Computed properties of Fr2NiH3F (Fmm2)

This crystal was built from Fr2PtH4 (I4/mmm; itself a constructed crystal) by replacing Pt by Ni, then replacing 25% of the H by F in an ordered pattern.

How was it computed?
We optimised the atoms and lattice with plane-wave HSE06 in VASP, keeping the symmetry. For comparison we relaxed it with r2SCAN (VASP) and the machine-learned potential PET-MAD-S 1.6.

Computing times, on virtual CPUs of a shared Intel Xeon server
Method | k-points | One run
HSE06 (VASP) | 3×3×3 | 4.3 min on 6 CPUs
r2SCAN (VASP) | 5×5×5 | 5.2 min on 2 CPUs
HLE17 (VASP) | 5×5×5 | 42 min on 1 CPU
mBJ (VASP) | 5×5×5 | 12 min on 1 CPU
DD-r2SCANH (VASP) | 3×3×3 | 4.3 min on 4 CPUs
HSE06+BSE (VASP) | 5×5×5 | 16 min on 16 CPUs
PET-MAD-S 1.6 | n/a | under 1 s on 1 CPU
One run is the wall time to compute the 7-atom cell from scratch, at fixed geometry with those k-points, plus any analysis of its bands, orbitals and charges, which differs between methods. One run of DD-r2SCANH (VASP) leaves out the run for its permittivity. Semilocal runs correct the energies, forces and stresses of HSE06 (VASP) for a coarse k-mesh, and a single run's time leaves them out. The time of a method with +BSE in its name includes its semilocal bands and screening, but not the run whose gap it borrows.

The properties listed below are for a state with no moment on Ni. The HSE06 k-mesh is coarse, which can put its gap about 0.05 eV off.

Where are the atoms?
The crystal is orthorhombic (Fmm2). Its primitive cell in extended XYZ format, in Å:
7
Lattice="-3.1644 3.1644 4.183 3.1644 -3.1644 4.183 3.2612 3.2612 -4.183" pbc="T T T"
F 1.332 1.332 0
H 2.193 2.193 4.183
H 5.254 1.112 0
H 1.112 5.254 0
Ni 3.234 3.234 4.183
Fr 0.009 3.173 2.092
Fr 3.173 0.009 2.092

What is known of its stability?
At 0 K, PET-MAD-S 1.6 finds no imaginary vibration in a supercell of 56 atoms. Its HSE06 energy of mixing from Fr2NiH4 and Fr2NiF4 in the I4/mmm structure is −10 meV/atom.

What does the calculation predict?
Property | HSE06 | r2SCAN | PET-MAD-S 1.6
Band gap (eV) | 3.18 | 1.72 | n/a
Formation energy (eV/atom) | −0.800 | −0.798 | n/a
Volume per atom (Å³) | 24.67 | 24.18 | 25.22
Bulk modulus (GPa) | n/a | n/a | 15
Harmonic-mean electron mass (m_e) | 0.620 | 0.640 | n/a

In HSE06 the gap is indirect; the conduction edge is mainly Fr d, Fr s and Ni p. mBJ in the program VASP disagrees on the harmonic-mean electron mass, giving 2.759 m_e. HLE17 in the program VASP disagrees on the harmonic-mean electron mass, giving 2.410 m_e. Excitons were added by the Bethe-Salpeter equation (HSE06+BSE, in VASP), on r2SCAN bands moved rigidly to the gap of HSE06. In tests, such excitons' binding energies lay 10 to 90% above those of published calculations. The ions are held still. In a polar crystal their screening weakens the real binding, at times severalfold if it is well under 1 eV. HSE06's gap is often 1 to 3 eV too narrow in a wide-gap crystal, and about 1 eV in a thin film, which puts the excitons too low by as much, and an index up to 15% too high. In HSE06+BSE, the lowest direct exciton's binding energy is 2.99 eV and the lowest bright exciton's energy is 2.15 eV. The binding energy counts from the smallest direct gap, and that exciton is dark or weak.